Relaxed point defects in LiInO2 (Pnma)

Each is one defect in a periodic cell, named by the atoms that it adds and removes. Nearby atoms may have rearranged, and its site needn't be the most stable one. Unless it was free, the lattice is the bulk crystal's, which may come from another functional.

One interstitial H atom (HIn24Li24O48, charge +1), loosely relaxed in r2SCAN+rVV10:
97
Lattice="0 0 -10.3421 -10.5527 0 0 0 9.6091 -5.1711" pbc="T T T"
O -10.389 8.829 -14.271
O -5.061 8.814 -14.173
O -7.611 7.204 -13.706
Li -0.867 7.199 -13.416
In -3.826 7.207 -13.256
In -6.711 5.605 -12.608
In -6.726 8.805 -12.611
Li -9.665 5.624 -12.437
Li -9.698 8.803 -12.435
O -2.915 8.827 -12.171
O -2.952 5.609 -12.134
O -5.485 4.013 -11.656
O -5.466 7.216 -11.67
O -0.176 4.043 -11.63
O -0.203 7.214 -11.597
O -8.246 2.407 -11.131
O -8.204 5.609 -11.118
O -8.234 8.807 -11.142
Li -4.498 2.544 -10.833
Li -4.415 5.638 -10.836
Li -4.406 8.763 -10.817
In -1.357 2.488 -10.724
In -1.439 5.627 -10.658
In -1.431 8.815 -10.646
H -3.108 0.799 -10.454
In -9.103 0.8 -10.032
In -9.103 4.015 -10.028
In -9.095 7.21 -10.031
Li -6.129 0.802 -9.845
Li -6.17 4.075 -9.841
Li -6.136 7.209 -9.839
O -2.497 0.799 -9.697
O -2.304 4 -9.563
O -2.321 7.223 -9.536
O -10.389 2.379 -9.1
O -10.344 5.6 -9.092
O -10.338 8.809 -9.087
O -5.061 2.398 -9.002
O -5.064 5.611 -9.01
O -5.059 8.802 -8.996
O -7.596 0.803 -8.553
O -7.612 4.01 -8.537
O -7.601 7.213 -8.535
Li -0.813 7.16 -8.283
Li -0.853 0.799 -8.217
Li -0.866 4.009 -8.245
In -3.827 4.005 -8.083
In -3.826 7.214 -8.051
In -3.93 0.801 -7.974
In -6.726 2.409 -7.439
In -6.71 5.609 -7.438
In -6.72 8.812 -7.435
Li -9.697 2.403 -7.264
Li -9.665 5.584 -7.266
Li -9.635 8.782 -7.304
O -2.917 2.383 -6.999
O -2.952 5.602 -6.961
O -2.998 8.838 -6.872
O -5.504 0.802 -6.469
O -5.467 3.997 -6.497
O -5.486 7.199 -6.484
O -0.175 7.165 -6.458
O -0.203 0.8 -6.431
O -0.203 3.994 -6.427
O -8.234 2.404 -5.97
O -8.246 8.804 -5.96
O -8.204 5.601 -5.948
Li -4.415 5.578 -5.665
Li -4.501 8.67 -5.663
Li -4.406 2.452 -5.645
In -1.357 8.722 -5.552
In -1.432 2.393 -5.476
In -1.439 5.579 -5.487
In -9.095 0.799 -4.867
In -9.096 4.002 -4.86
In -9.101 7.194 -4.856
Li -6.132 0.802 -4.662
Li -6.137 4.004 -4.667
Li -6.17 7.137 -4.669
O -2.314 0.799 -4.352
O -2.322 3.984 -4.364
O -2.302 7.207 -4.393
O -10.338 2.4 -3.916
O -10.345 5.61 -3.921
O -5.06 2.41 -3.824
O -5.064 5.601 -3.838
O -7.603 0.802 -3.369
O -7.601 4 -3.363
Li -0.814 0.8 -3.101
Li -0.814 4.048 -3.112
In -3.848 0.801 -2.898
In -3.826 3.997 -2.882
In -6.72 2.399 -2.263
Li -9.635 2.425 -2.133
O -2.997 2.373 -1.704
O -5.489 0.801 -1.317
O -0.236 0.8 -1.251

One interstitial H atom (HIn24Li24O48, charge -1), loosely relaxed in r2SCAN+rVV10:
97
Lattice="0 0 -10.3421 -10.5527 0 0 0 9.6091 -5.1711" pbc="T T T"
O -10.326 8.812 -14.256
O -5.043 8.815 -14.184
O -7.569 7.205 -13.735
Li -0.831 7.194 -13.413
In -3.82 7.216 -13.233
In -6.705 5.604 -12.615
In -6.719 8.8 -12.63
Li -9.709 5.597 -12.422
Li -9.67 8.77 -12.411
O -2.953 5.604 -12.129
O -2.961 8.82 -12.106
O -5.467 4.012 -11.682
O -5.467 7.193 -11.676
O -0.211 3.993 -11.613
O -0.203 7.165 -11.59
O -8.197 2.4 -11.19
O -8.227 5.612 -11.158
O -8.175 8.769 -11.107
Li -4.408 2.402 -10.854
Li -4.433 8.826 -10.851
Li -4.41 5.595 -10.843
In -1.435 5.587 -10.652
In -1.422 2.399 -10.618
In -1.423 8.79 -10.627
In -9.078 0.797 -10.067
In -9.078 4.002 -10.068
In -9.106 7.198 -10.019
Li -6.092 0.814 -9.851
Li -6.092 3.989 -9.851
Li -6.13 7.21 -9.866
O -2.316 0.796 -9.519
O -2.314 4.001 -9.517
O -2.3 7.189 -9.527
O -10.226 2.401 -9.175
O -10.325 5.595 -9.084
O -10.323 8.772 -9.05
O -5.089 2.402 -9.048
O -5.043 5.598 -9.014
O -5.049 8.803 -9.024
O -7.569 0.779 -8.602
O -7.568 4.023 -8.603
O -7.568 7.206 -8.564
Li -0.822 0.758 -8.206
Li -0.819 4.034 -8.209
Li -0.831 7.212 -8.243
In -3.82 7.196 -8.062
In -3.847 0.817 -8.039
In -3.848 3.987 -8.039
In -6.773 2.401 -7.481
H -1.249 2.391 -7.505
In -6.72 5.612 -7.459
In -6.706 8.808 -7.443
Li -9.831 2.396 -7.256
Li -9.708 8.811 -7.251
Li -9.674 5.637 -7.24
O -2.953 8.807 -6.959
O -2.962 5.592 -6.933
O -3.388 2.403 -6.768
O -5.587 0.765 -6.488
O -5.588 4.039 -6.487
O -5.468 7.22 -6.504
O -0.098 0.603 -6.385
O -0.104 4.19 -6.385
O -0.204 7.241 -6.42
O -8.284 2.4 -6.021
O -8.228 8.797 -5.986
O -8.18 5.639 -5.94
In -1.535 2.401 -5.673
Li -4.435 5.59 -5.68
Li -4.409 8.82 -5.672
Li -4.736 2.404 -5.63
In -1.424 5.619 -5.455
In -1.435 8.82 -5.482
In -9.112 0.789 -4.871
In -9.113 4.01 -4.872
In -9.106 7.21 -4.849
Li -6.183 0.678 -4.68
Li -6.184 4.126 -4.68
Li -6.128 7.205 -4.694
O -2.273 0.818 -4.386
O -2.274 3.982 -4.383
O -2.3 7.218 -4.355
O -10.328 2.399 -3.942
O -10.323 5.635 -3.88
O -5.049 5.61 -3.853
O -5.07 2.402 -3.809
O -7.594 0.789 -3.392
O -7.595 4.013 -3.393
Li -0.821 0.873 -3.128
Li -0.822 3.925 -3.126
In -3.795 0.803 -2.921
In -3.795 4 -2.921
In -6.695 2.401 -2.305
Li -9.68 2.4 -2.106
O -2.94 2.401 -1.777
O -5.467 0.79 -1.34
O -0.211 0.805 -1.271
